Relaxed point defects in ZnAgGaTe3 (I-42d)

Each is one defect in a periodic cell, named by the atoms that it adds and removes. Nearby atoms may have rearranged, and its site needn't be the most stable one. Unless it was free, the lattice is the bulk crystal's, which may come from another functional.

One interstitial Ag atom (Ag17Ga16Te48Zn16, charge +1), loosely relaxed in r2SCAN:
97
Lattice="0 12.5376 0 12.5376 6.2688 0 3.1344 -3.1344 -18.2968" pbc="T T T"
Te 10.98 7.878 -16.871
Te 14.033 10.862 -16.867
Te 4.776 1.64 -16.831
Te 11.017 1.656 -16.831
Te 7.784 4.618 -16.831
Te 14.053 4.619 -16.831
Te 4.776 7.942 -16.85
Te 7.779 10.88 -16.822
Ag 3.182 6.311 -15.366
Ag 3.167 -0.021 -15.349
Ga 6.301 3.108 -15.262
Ga 12.523 3.149 -15.269
Ag 9.395 6.249 -15.313
Ga 12.478 9.329 -15.306
Ag 9.398 12.538 -15.341
Ga 6.279 9.399 -15.229
Te 14.028 7.791 -13.757
Te 7.783 1.557 -13.719
Te 4.824 4.702 -13.721
Te 11.044 4.702 -13.721
Te 7.783 7.833 -13.72
Te 4.771 10.967 -13.723
Te 11.024 10.978 -13.717
Ag 14.134 10.97 -13.743
Te 14.03 14.138 -13.695
Ga 6.27 -0.004 -12.212
Ga 6.291 6.298 -12.172
Ga 12.527 6.253 -12.174
Ag 3.167 3.092 -12.095
Ag 9.389 3.157 -12.134
Ag 3.162 9.42 -12.099
Ag 9.397 9.404 -12.105
Ga 12.479 12.615 -12.13
Te 4.774 1.469 -10.599
Te 7.78 4.788 -10.611
Te 14.05 4.777 -10.611
Te 11.019 7.748 -10.619
Te 4.772 7.768 -10.607
Te 7.774 11.059 -10.619
Te 14.031 11.073 -10.584
Te 10.979 14.069 -10.571
Zn 3.125 -0.004 -9.13
Zn 6.278 3.143 -9.131
Zn 3.168 6.29 -9.119
Zn 9.394 6.269 -9.128
Zn 6.285 9.412 -9.124
Zn 12.511 9.368 -9.12
Zn 9.375 12.532 -9.118
Zn 12.55 15.686 -9.111
Te 1.652 1.628 -7.666
Te 4.62 4.637 -7.666
Te 10.88 4.646 -7.663
Te 1.655 7.894 -7.665
Te 7.922 7.9 -7.663
Te 4.616 10.909 -7.671
Te 10.882 10.911 -7.672
Te 7.908 14.169 -7.658
Ag 6.267 6.27 -6.18
Ag 12.532 6.272 -6.178
Ag 6.26 12.534 -6.176
Ag 12.533 12.536 -6.183
Ga 3.135 3.134 -6.073
Ga 3.139 9.404 -6.076
Ga 9.406 9.402 -6.074
Ga 9.4 15.672 -6.075
Te 4.702 1.624 -4.571
Te 1.564 4.644 -4.578
Te 7.834 4.644 -4.576
Te 4.706 7.894 -4.577
Te 10.974 7.895 -4.57
Te 1.561 10.91 -4.58
Te 7.834 10.913 -4.577
Te 10.972 14.16 -4.578
Ga 6.269 3.136 -3.073
Ga 6.271 9.403 -3.075
Ga 12.543 9.401 -3.072
Ga 12.538 15.667 -3.077
Ag 3.135 6.268 -2.981
Ag 9.401 6.269 -2.98
Ag 3.125 12.537 -2.981
Ag 9.402 12.537 -2.98
Te 1.488 1.629 -1.48
Te 4.784 4.638 -1.485
Te 1.492 7.901 -1.484
Te 7.754 7.895 -1.485
Te 4.776 10.907 -1.491
Te 11.055 10.91 -1.484
Te 7.755 14.166 -1.481
Te 11.054 17.179 -1.49
Zn 3.149 3.125 -0.014
Zn 0.039 6.245 -0.034
Zn 6.259 6.274 -0.026
Zn 12.528 6.276 -0.027
Zn 3.144 9.397 -0.012
Zn 9.417 9.387 -0.027
Zn 6.244 12.55 -0.035
Zn 9.38 15.71 -0.031

One interstitial Zn atom (Ag16Ga16Te48Zn17, charge +2), relaxed in r2SCAN:
97
Lattice="0 12.5376 0 12.5376 6.2688 0 3.1344 -3.1344 -18.2968" pbc="T T T"
Zn 6.106 -0.035 -18.29
Zn 3.149 3.129 -18.282
Zn 6.287 6.265 -18.267
Zn 12.54 6.272 -18.268
Zn 3.149 9.401 -18.258
Zn 12.71 12.555 -18.294
Zn 9.394 12.498 -18.098
Te 11.135 1.73 -16.86
Te 4.761 1.657 -16.784
Te 7.787 4.615 -16.802
Te 14.035 4.598 -16.798
Te 4.791 7.928 -16.79
Te 11.04 7.919 -16.795
Te 7.678 10.787 -16.847
Te 14.068 10.868 -16.793
Ag 9.414 12.534 -15.473
Ag 3.116 0 -15.319
Ag 3.174 6.251 -15.319
Ag 9.414 6.264 -15.316
Ga 6.299 3.118 -15.199
Ga 12.533 9.412 -15.195
Ga 12.624 3.204 -15.061
Ga 6.185 9.305 -15.031
Te 7.813 1.516 -13.749
Te 4.785 4.682 -13.71
Te 11.02 4.723 -13.666
Te 7.806 7.794 -13.659
Te 14.038 7.836 -13.71
Te 4.742 11.001 -13.674
Te 11.012 11.011 -13.75
Te 14.079 14.063 -13.689
Ga 6.276 6.225 -12.16
Ga 12.549 6.288 -12.162
Ga 6.303 12.532 -12.168
Ga 12.525 12.534 -12.175
Ag 3.145 3.122 -12.112
Ag 9.398 3.089 -12.116
Ag 3.142 9.391 -12.082
Ag 9.43 9.434 -12.116
Te 4.783 1.487 -10.619
Te 7.803 4.754 -10.606
Te 14.056 4.783 -10.61
Te 4.771 7.735 -10.606
Te 11.031 7.772 -10.609
Te 7.798 11.044 -10.597
Te 14.044 11.034 -10.631
Te 11.038 14.021 -10.599
Zn 3.158 -0.008 -9.153
Zn 3.112 6.267 -9.152
Zn 6.286 3.128 -9.136
Zn 9.413 6.268 -9.147
Zn 6.28 9.391 -9.143
Zn 12.547 9.407 -9.132
Zn 9.427 12.524 -9.123
Zn 12.561 15.668 -9.136
Te 1.66 1.614 -7.686
Te 4.612 4.636 -7.692
Te 10.905 4.642 -7.682
Te 1.639 7.873 -7.654
Te 7.936 7.898 -7.676
Te 4.621 10.887 -7.679
Te 7.932 14.155 -7.671
Te 10.917 10.917 -7.645
Ag 6.268 6.261 -6.228
Ag 12.552 6.263 -6.194
Ag 6.264 12.531 -6.217
Ga 3.129 3.132 -6.121
Ga 3.142 9.377 -6.096
Ga 9.414 9.408 -6.093
Ag 12.546 12.533 -6.116
Ga 9.427 15.667 -6.119
Te 4.686 1.597 -4.608
Te 7.867 4.669 -4.62
Te 4.736 7.873 -4.583
Te 10.98 7.893 -4.594
Te 1.582 10.896 -4.596
Te 7.823 10.922 -4.59
Te 1.59 4.614 -4.543
Te 10.964 14.182 -4.543
Ga 6.282 3.133 -3.224
Ga 6.286 9.396 -3.093
Ga 12.512 9.396 -3.075
Ga 12.578 15.67 -3.077
Ag 9.428 6.267 -2.991
Ag 3.064 6.356 -3.029
Ag 9.489 12.439 -3.034
Ag 3.128 12.52 -2.99
Te 1.454 1.589 -1.508
Te 4.81 4.605 -1.47
Te 7.8 7.923 -1.508
Te 4.763 10.868 -1.512
Te 7.752 14.182 -1.477
Te 11.106 17.206 -1.5
Te 1.485 7.911 -1.431
Te 11.072 10.893 -1.431
Zn 6.304 6.398 -0.019
Zn 6.246 12.402 -0.013

One interstitial Ga atom (Ag16Ga17Te48Zn16, charge +3), relaxed in r2SCAN:
97
Lattice="0 12.5376 0 12.5376 6.2688 0 3.1344 -3.1344 -18.2968" pbc="T T T"
Zn 6.287 6.254 -18.28
Zn 12.526 6.287 -18.272
Zn 3.142 9.404 -18.256
Ga 9.392 12.532 -18.088
Te 11.151 1.752 -16.884
Te 7.653 10.777 -16.891
Te 4.74 1.668 -16.787
Te 7.777 4.621 -16.795
Te 14.008 4.592 -16.807
Te 4.806 7.942 -16.803
Te 11.035 7.921 -16.787
Te 14.074 10.873 -16.787
Ag 9.407 12.534 -15.491
Ag 3.096 0.001 -15.33
Ag 3.187 6.264 -15.326
Ag 9.403 6.27 -15.314
Ga 6.29 3.117 -15.198
Ga 12.527 9.421 -15.192
Ga 12.656 3.241 -14.998
Ga 6.154 9.287 -14.993
Te 7.813 1.511 -13.765
Te 10.996 11.021 -13.761
Te 4.78 4.685 -13.714
Te 11.009 4.739 -13.655
Te 7.8 7.793 -13.651
Te 14.035 7.845 -13.716
Te 4.73 11.014 -13.678
Te 14.084 14.056 -13.681
Ga 6.262 6.224 -12.153
Ga 12.544 6.311 -12.156
Ga 6.3 12.533 -12.165
Ga 12.509 12.539 -12.168
Ag 3.141 3.131 -12.115
Ag 9.389 3.089 -12.12
Ag 3.137 9.403 -12.08
Ag 9.419 9.447 -12.119
Te 4.776 1.491 -10.63
Te 7.793 4.752 -10.614
Te 14.046 4.792 -10.613
Te 4.759 7.739 -10.609
Te 11.018 7.789 -10.612
Te 7.792 11.047 -10.599
Te 14.033 11.035 -10.636
Te 11.028 14.031 -10.602
Zn 3.153 -0.004 -9.16
Zn 3.102 6.269 -9.155
Zn 9.401 6.272 -9.16
Zn 6.273 3.129 -9.145
Zn 6.265 9.396 -9.15
Zn 12.533 9.417 -9.132
Zn 9.423 12.529 -9.127
Zn 12.556 15.671 -9.138
Te 1.652 1.618 -7.697
Te 4.602 4.64 -7.7
Te 10.896 4.65 -7.695
Te 1.622 7.867 -7.651
Te 7.926 7.906 -7.689
Te 4.612 10.891 -7.684
Te 7.92 14.16 -7.682
Te 10.912 10.931 -7.641
Ag 6.256 6.272 -6.255
Ag 12.541 6.273 -6.205
Ag 6.254 12.539 -6.233
Ga 3.123 3.132 -6.138
Ga 9.407 3.142 -6.142
Ga 3.129 9.378 -6.111
Ga 9.402 9.415 -6.11
Ag 12.527 12.545 -6.093
Te 4.67 1.591 -4.621
Te 7.86 4.692 -4.641
Te 4.733 7.873 -4.596
Te 10.969 7.901 -4.608
Te 1.574 10.905 -4.612
Te 7.805 10.93 -4.602
Te 1.589 4.612 -4.546
Te 10.935 14.204 -4.539
Ga 6.275 3.14 -3.287
Ag 3.035 6.38 -3.064
Ga 6.276 9.4 -3.108
Ga 12.494 9.403 -3.089
Ag 9.491 12.429 -3.06
Ga 12.577 15.682 -3.089
Ag 9.418 6.276 -3.007
Ag 3.112 12.527 -3.002
Te 1.425 1.582 -1.527
Te 4.804 4.607 -1.476
Te 7.806 7.943 -1.526
Te 4.741 10.864 -1.535
Te 7.745 14.212 -1.472
Te 11.111 17.231 -1.522
Te 1.474 7.915 -1.436
Te 11.059 10.898 -1.434
Zn 2.898 3.102 -0.01
Zn 0.001 6.27 0.001
Zn 6.305 6.46 -0.028
Zn 6.239 12.343 -0.027
Zn 9.639 15.704 -0.007

One interstitial Ga atom (Ag16Ga17Te48Zn16, charge +2, atomic moments summing to 0.7 μB), relaxed in r2SCAN:
97
Lattice="0 12.5376 0 12.5376 6.2688 0 3.1344 -3.1344 -18.2968" pbc="T T T"
Zn 6.28 6.267 -18.279
Zn 12.528 6.275 -18.274
Zn 3.135 9.405 -18.266
Ga 9.399 12.536 -18.099
Te 4.75 1.669 -16.793
Te 11.159 1.764 -16.828
Te 7.779 4.63 -16.803
Te 14.055 4.634 -16.808
Te 4.753 7.903 -16.807
Te 11.034 7.912 -16.791
Te 7.653 10.772 -16.835
Te 14.062 10.866 -16.796
Ag 9.409 12.538 -15.422
Ag 3.126 0.016 -15.306
Ag 3.153 6.247 -15.306
Ag 9.402 6.271 -15.303
Ga 6.289 3.129 -15.208
Ga 12.533 9.405 -15.2
Ga 12.66 3.246 -15.062
Ga 6.155 9.291 -15.069
Te 7.797 1.53 -13.747
Te 4.778 4.686 -13.709
Te 11.025 4.736 -13.666
Te 7.781 7.804 -13.668
Te 14.041 7.843 -13.705
Te 4.733 10.99 -13.68
Te 11.014 11.002 -13.747
Te 14.08 14.077 -13.68
Ga 6.268 6.236 -12.163
Ga 12.542 6.302 -12.162
Ga 6.289 12.527 -12.181
Ga 12.518 12.542 -12.182
Ag 3.143 3.133 -12.107
Ag 9.396 3.102 -12.121
Ag 3.139 9.402 -12.072
Ag 9.413 9.434 -12.123
Te 4.777 1.487 -10.626
Te 7.79 4.755 -10.614
Te 14.043 4.79 -10.61
Te 4.766 7.741 -10.604
Te 11.018 7.781 -10.614
Te 7.789 11.048 -10.607
Te 14.034 11.042 -10.632
Te 11.029 14.027 -10.606
Zn 3.146 0.001 -9.161
Zn 3.106 6.271 -9.156
Zn 9.401 6.268 -9.159
Zn 6.275 3.128 -9.142
Zn 6.273 9.399 -9.147
Zn 12.531 9.414 -9.137
Zn 9.416 12.531 -9.135
Zn 12.55 15.671 -9.14
Te 1.648 1.62 -7.695
Te 4.604 4.642 -7.698
Te 10.893 4.647 -7.692
Te 1.635 7.882 -7.659
Te 7.927 7.898 -7.686
Te 4.613 10.902 -7.692
Te 10.898 10.921 -7.654
Te 7.924 14.16 -7.678
Ag 6.261 6.265 -6.237
Ag 12.536 6.273 -6.202
Ag 6.252 12.543 -6.225
Ga 3.124 3.132 -6.131
Ga 9.409 3.14 -6.127
Ga 3.133 9.399 -6.109
Ga 9.403 9.405 -6.104
Ag 12.53 12.544 -6.136
Te 4.672 1.599 -4.616
Te 1.567 4.613 -4.571
Te 7.853 4.674 -4.626
Te 4.729 7.892 -4.604
Te 10.969 7.894 -4.598
Te 1.572 10.914 -4.604
Te 7.807 10.915 -4.61
Te 10.965 14.201 -4.561
Ga 6.269 3.135 -3.228
Ag 3.031 6.382 -3.084
Ga 6.275 9.401 -3.093
Ga 12.506 9.397 -3.08
Ag 9.499 12.425 -3.081
Ga 12.568 15.69 -3.08
Ag 9.409 6.271 -2.999
Ag 3.121 12.529 -2.992
Te 1.447 1.595 -1.508
Te 4.752 4.666 -1.533
Te 7.789 7.924 -1.51
Te 4.756 10.881 -1.513
Te 7.789 14.145 -1.529
Te 11.085 17.216 -1.506
Te 1.475 7.915 -1.446
Te 11.06 10.896 -1.443
Zn 2.97 3.122 -0.008
Zn 0.002 6.269 0.001
Zn 6.289 6.4 -0.02
Zn 6.257 12.404 -0.017
Zn 9.567 15.682 -0.004

Te in place of one Ag atom (Ag15Ga16Te49Zn16, charge +3), loosely relaxed in r2SCAN:
96
Lattice="0 12.5376 0 12.5376 6.2688 0 3.1344 -3.1344 -18.2968" pbc="T T T"
Te 14.055 4.64 -16.869
Te 4.755 7.912 -16.868
Te 4.757 1.636 -16.845
Te 11.023 1.641 -16.849
Te 7.777 4.608 -16.836
Te 11.026 7.929 -16.843
Te 7.789 10.903 -16.842
Te 14.052 10.901 -16.832
Ag 3.092 0.029 -15.368
Ag 3.197 6.239 -15.373
Ag 9.41 6.265 -15.379
Ga 6.265 3.121 -15.281
Ga 12.475 3.231 -15.35
Ga 6.331 9.321 -15.339
Ga 12.533 9.411 -15.282
Ag 9.41 12.54 -15.344
Te 14.051 7.865 -13.751
Te 4.891 11.101 -13.837
Te 13.921 13.974 -13.836
Te 7.765 1.551 -13.745
Te 4.76 4.672 -13.74
Te 10.995 4.689 -13.735
Te 7.822 7.847 -13.743
Te 11.037 10.978 -13.74
Ga 6.355 6.194 -12.332
Ga 12.465 6.353 -12.331
Ga 6.334 0.071 -12.104
Ag 3.136 3.132 -12.124
Ag 9.367 3.122 -12.125
Te 3.081 9.374 -12.092
Ag 9.433 9.415 -12.117
Ga 12.467 12.451 -12.1
Te 4.764 1.522 -10.601
Te 7.769 4.789 -10.612
Te 11.047 7.753 -10.609
Te 7.813 11.05 -10.605
Te 14.054 11.015 -10.6
Te 10.999 14.029 -10.611
Te 13.908 4.924 -10.521
Te 4.903 7.622 -10.528
Zn 3.22 0.069 -9.057
Zn 6.28 3.143 -9.095
Zn 3.055 6.212 -9.06
Zn 9.406 6.271 -9.141
Zn 12.543 9.399 -9.094
Zn 9.407 12.539 -9.085
Zn 6.346 9.482 -9.046
Zn 12.465 15.589 -9.044
Te 4.619 4.642 -7.65
Te 10.872 4.645 -7.659
Te 7.931 7.883 -7.654
Te 10.89 10.902 -7.655
Te 7.918 14.171 -7.651
Te 1.649 1.624 -7.641
Te 1.654 7.905 -7.64
Te 4.615 10.901 -7.647
Ag 6.266 6.271 -6.159
Ag 12.527 6.263 -6.161
Ag 6.271 12.54 -6.164
Ag 12.526 12.536 -6.163
Ga 9.403 9.409 -6.05
Ga 3.138 3.135 -6.042
Ga 3.138 9.405 -6.021
Ga 9.394 15.672 -6.048
Te 4.707 1.619 -4.568
Te 1.56 4.646 -4.574
Te 7.833 4.653 -4.566
Te 4.709 7.885 -4.56
Te 10.97 7.889 -4.57
Te 1.555 10.914 -4.564
Te 7.829 10.914 -4.567
Te 10.966 14.158 -4.569
Ga 6.271 3.135 -3.071
Ga 6.271 9.402 -3.061
Ga 12.531 9.407 -3.073
Ga 12.538 15.657 -3.065
Ag 3.131 6.261 -2.978
Ag 9.402 6.274 -2.973
Ag 3.133 12.533 -2.979
Ag 9.395 12.54 -2.975
Te 1.482 1.626 -1.496
Te 4.78 4.634 -1.487
Te 1.489 7.884 -1.484
Te 7.757 7.896 -1.478
Te 4.779 10.908 -1.485
Te 11.051 10.921 -1.49
Te 7.754 14.17 -1.48
Te 11.052 17.177 -1.494
Zn 12.532 6.27 -0.056
Zn 3.125 3.128 -0.043
Zn 6.254 6.274 -0.04
Zn 3.147 9.378 -0.039
Zn 9.391 9.434 -0.045
Zn 6.267 12.534 -0.038
Zn 12.534 12.538 -0.027
Zn 9.417 15.671 -0.039

Te in place of one Ag atom (Ag15Ga16Te49Zn16, charge +1), loosely relaxed in r2SCAN:
96
Lattice="0 12.5376 0 12.5376 6.2688 0 3.1344 -3.1344 -18.2968" pbc="T T T"
Zn 15.651 9.4 -18.294
Te 10.992 1.623 -16.866
Te 7.753 4.609 -16.868
Te 11.032 7.909 -16.863
Te 7.78 10.867 -16.855
Te 4.749 1.624 -16.829
Te 14.013 4.566 -16.832
Te 4.71 7.873 -16.836
Te 14.043 10.903 -16.821
Ag 3.029 0.012 -15.378
Ag 9.383 6.264 -15.401
Ga 6.26 3.135 -15.271
Ga 12.504 3.055 -15.257
Ag 3.005 6.348 -15.26
Ga 6.316 9.295 -15.341
Ga 12.516 9.41 -15.282
Ag 9.383 12.532 -15.344
Te 4.958 11.152 -13.868
Te 4.734 4.709 -13.782
Te 11.008 4.709 -13.79
Te 10.981 10.929 -13.758
Te 7.841 1.648 -13.748
Te 7.79 7.815 -13.74
Te 14.023 7.862 -13.736
Te 13.968 14.166 -13.634
Ga 6.339 6.153 -12.3
Ga 12.45 6.317 -12.306
Ga 12.496 12.499 -12.285
Ga 6.394 0.12 -12.17
Ag 3.156 3.145 -12.142
Ag 9.488 3.16 -12.108
Ag 9.382 9.393 -12.113
Te 3.748 9.883 -11.643
Te 14.016 11.028 -10.671
Te 4.76 1.5 -10.628
Te 7.804 4.742 -10.62
Te 11.008 7.761 -10.622
Te 7.791 11.053 -10.61
Te 11.011 13.964 -10.636
Te 13.871 4.927 -10.509
Te 4.992 7.567 -10.454
Zn 3.155 0.053 -9.099
Zn 6.259 3.13 -9.13
Zn 3.035 6.197 -9.131
Zn 9.401 6.262 -9.14
Zn 12.537 9.409 -9.144
Zn 9.399 12.536 -9.114
Zn 12.454 15.585 -9.124
Zn 6.361 9.454 -9.03
Te 4.597 4.639 -7.671
Te 10.87 4.621 -7.666
Te 1.648 7.898 -7.688
Te 4.6 10.906 -7.66
Te 10.89 10.905 -7.664
Te 7.901 14.16 -7.664
Te 1.644 1.653 -7.648
Te 7.973 7.889 -7.613
Ag 6.257 6.262 -6.189
Ag 12.529 6.261 -6.191
Ag 6.256 12.527 -6.167
Ag 12.535 12.543 -6.188
Ga 3.12 3.148 -6.052
Ga 3.125 9.395 -6.066
Ga 9.383 15.66 -6.067
Ga 9.443 9.405 -6.035
Te 4.691 1.623 -4.576
Te 7.819 4.641 -4.577
Te 1.549 4.654 -4.564
Te 4.7 7.885 -4.58
Te 10.994 7.88 -4.553
Te 1.547 10.897 -4.58
Te 7.832 10.906 -4.571
Te 10.962 14.152 -4.58
Ga 6.257 3.127 -3.071
Ga 6.262 9.396 -3.07
Ga 12.544 9.398 -3.051
Ga 12.518 15.659 -3.07
Ag 3.126 6.273 -2.978
Ag 9.396 6.258 -2.981
Ag 3.122 12.525 -2.991
Ag 9.412 12.521 -2.977
Te 1.483 1.606 -1.483
Te 4.764 4.63 -1.49
Te 1.461 7.878 -1.488
Te 7.745 7.884 -1.494
Te 4.766 10.902 -1.489
Te 11.049 10.897 -1.469
Te 7.752 14.154 -1.504
Te 11.04 17.168 -1.485
Zn 3.117 3.116 -0.029
Zn 6.253 6.263 -0.036
Zn 12.522 6.265 -0.024
Zn 3.106 9.387 -0.037
Zn 9.404 9.373 -0.018
Zn 6.277 12.524 -0.047
Zn 9.391 15.654 -0.022

Ag in place of one Te atom (Ag17Ga16Te47Zn16, charge +1), relaxed in r2SCAN:
96
Lattice="0 12.5376 0 12.5376 6.2688 0 3.1344 -3.1344 -18.2968" pbc="T T T"
Zn 3.156 3.082 -18.26
Zn 12.562 6.277 -18.288
Zn 9.4 9.39 -18.283
Zn 12.536 12.528 -18.293
Te 4.801 1.59 -16.761
Te 11.019 1.637 -16.817
Te 7.783 4.604 -16.815
Te 14.068 4.573 -16.811
Te 4.768 7.906 -16.833
Te 11.044 7.918 -16.808
Te 7.765 10.883 -16.79
Te 14.055 10.866 -16.829
Ag 3.002 0.077 -15.383
Ag 3.154 6.246 -15.368
Ag 9.397 6.275 -15.336
Ag 9.382 12.546 -15.3
Ga 6.293 3.129 -15.204
Ga 12.508 3.131 -15.237
Ga 6.193 9.444 -15.215
Ga 12.553 9.403 -15.23
Te 7.751 7.877 -13.753
Te 14.058 14.097 -13.784
Te 7.74 1.532 -13.676
Te 4.768 4.709 -13.727
Te 11.005 4.697 -13.719
Te 14.054 7.854 -13.664
Ag 4.697 10.969 -13.744
Te 11.052 10.976 -13.725
Ga 6.166 -0.065 -12.248
Ga 6.286 6.279 -12.238
Ga 12.504 6.275 -12.215
Ga 12.562 12.537 -12.216
Ag 9.394 3.126 -12.093
Ag 3.162 3.17 -12.083
Ag 3.019 9.343 -12.069
Ag 9.393 9.415 -12.126
Te 4.793 7.811 -10.677
Te 4.757 1.489 -10.619
Te 7.772 4.803 -10.629
Te 14.068 4.835 -10.639
Te 11.021 7.765 -10.626
Te 7.75 11.06 -10.649
Te 14.059 11.073 -10.613
Te 11.054 14.023 -10.634
Zn 3.159 6.313 -9.173
Zn 9.4 12.55 -9.172
Zn 12.566 15.672 -9.159
Zn 3.155 0.033 -9.12
Zn 6.287 3.145 -9.149
Zn 9.407 6.273 -9.141
Zn 6.293 9.423 -9.137
Zn 12.54 9.41 -9.147
Te 1.636 1.629 -7.666
Te 10.901 4.636 -7.689
Te 4.616 4.653 -7.699
Te 1.66 7.899 -7.674
Te 7.917 7.893 -7.67
Te 4.614 10.908 -7.671
Te 10.868 10.911 -7.692
Te 7.928 14.169 -7.683
Ag 6.26 6.264 -6.176
Ag 12.535 6.253 -6.166
Ag 6.267 12.544 -6.192
Ag 12.522 12.539 -6.199
Ga 3.126 3.151 -6.094
Ga 3.14 9.404 -6.071
Ga 9.399 9.405 -6.082
Ga 9.417 15.671 -6.085
Te 4.701 1.639 -4.592
Te 1.551 4.649 -4.584
Te 7.84 4.642 -4.583
Te 4.712 7.897 -4.562
Te 10.972 7.896 -4.578
Te 1.562 10.896 -4.554
Te 7.836 10.923 -4.577
Te 10.969 14.152 -4.566
Ga 6.263 3.139 -3.074
Ga 6.284 9.411 -3.062
Ga 12.536 9.4 -3.068
Ag 3.125 6.266 -2.983
Ag 9.4 6.271 -2.978
Ag 3.141 12.545 -2.985
Ag 9.389 12.546 -2.957
Ga 12.535 15.652 -3.047
Te 1.487 1.629 -1.481
Te 4.777 4.644 -1.478
Te 7.768 7.904 -1.461
Te 4.785 10.912 -1.473
Te 11.059 10.915 -1.473
Te 7.731 14.168 -1.461
Te 11.043 17.173 -1.473
Te 1.481 7.871 -1.449
Zn 3.161 3.105 -0.006
Zn 6.279 6.263 -0.012
Zn 3.159 9.374 -0.016
Zn 0.03 12.509 -0.027

Ag in place of one Te atom (Ag17Ga16Te47Zn16, charge -1), relaxed in r2SCAN:
96
Lattice="0 12.5376 0 12.5376 6.2688 0 3.1344 -3.1344 -18.2968" pbc="T T T"
Zn 6.352 -0.086 -18.252
Zn 3.162 3.055 -18.256
Zn 9.431 3.101 -18.279
Zn 12.564 6.237 -18.266
Zn 12.538 12.508 -18.294
Zn 9.373 9.417 -18.247
Te 4.781 7.734 -16.999
Te 4.832 1.592 -16.776
Te 11.025 1.599 -16.79
Te 14.094 4.542 -16.82
Te 7.8 4.58 -16.828
Te 11.048 7.9 -16.812
Te 14.053 10.843 -16.831
Te 7.703 10.769 -16.749
Ag 3.03 0.078 -15.399
Ag 3.169 6.234 -15.373
Ag 9.387 6.271 -15.318
Ag 9.289 12.527 -15.313
Ga 6.341 3.105 -15.174
Ga 12.534 3.115 -15.227
Ga 5.845 9.37 -15.193
Ga 12.537 9.397 -15.22
Te 7.713 7.86 -13.81
Te 14.079 14.084 -13.767
Te 4.792 4.705 -13.726
Te 11.046 4.703 -13.723
Te 14.076 7.866 -13.675
Ag 4.703 10.974 -13.725
Te 11.023 10.976 -13.729
Te 7.714 1.527 -13.627
Ga 6.332 6.293 -12.258
Ga 5.831 0.032 -12.235
Ga 12.533 6.289 -12.219
Ga 12.543 12.542 -12.229
Ag 9.382 3.14 -12.132
Ag 3.18 3.179 -12.077
Ag 9.302 9.417 -12.146
Ag 3.04 9.34 -12.045
Te 4.831 7.817 -10.662
Te 11.021 7.804 -10.663
Te 7.709 11.164 -10.704
Te 7.797 4.822 -10.611
Te 14.089 4.862 -10.623
Te 14.057 11.098 -10.617
Te 11.053 14.046 -10.64
Te 4.769 1.675 -10.434
Zn 3.167 6.344 -9.186
Zn 9.433 6.306 -9.169
Zn 12.54 9.426 -9.165
Zn 6.362 9.492 -9.189
Zn 9.373 12.533 -9.211
Zn 12.571 15.694 -9.176
Zn 3.162 0.106 -9.111
Zn 6.294 3.27 -9.04
Te 10.903 4.653 -7.692
Te 1.667 7.926 -7.677
Te 7.94 7.92 -7.685
Te 4.621 10.925 -7.69
Te 10.88 10.931 -7.702
Te 7.94 14.19 -7.676
Te 1.609 1.652 -7.639
Te 4.592 4.746 -7.612
Ag 6.307 6.329 -6.15
Ag 6.279 12.548 -6.197
Ag 12.55 12.542 -6.215
Ga 3.123 3.158 -6.086
Ag 12.529 6.25 -6.147
Ga 3.162 9.422 -6.081
Ga 9.425 9.415 -6.097
Ga 9.429 15.67 -6.093
Te 4.703 1.636 -4.594
Te 1.547 4.639 -4.576
Te 7.84 4.63 -4.588
Te 10.967 7.9 -4.565
Te 1.573 10.897 -4.552
Te 7.856 10.919 -4.585
Te 10.988 14.152 -4.588
Te 4.72 7.918 -4.55
Ga 6.283 3.116 -3.066
Ga 6.302 9.421 -3.053
Ga 12.549 15.633 -3.059
Ag 3.178 6.215 -3.002
Ag 9.387 6.269 -2.982
Ga 12.55 9.382 -3.049
Ag 3.153 12.539 -2.969
Ag 9.423 12.532 -2.966
Te 1.492 1.613 -1.464
Te 4.805 4.613 -1.465
Te 1.475 7.788 -1.518
Te 7.766 7.887 -1.456
Te 4.809 10.899 -1.475
Te 11.056 10.883 -1.463
Te 7.749 14.135 -1.471
Te 11.029 17.144 -1.509
Zn 3.175 9.278 -0.102
Zn 0.041 12.437 -0.037
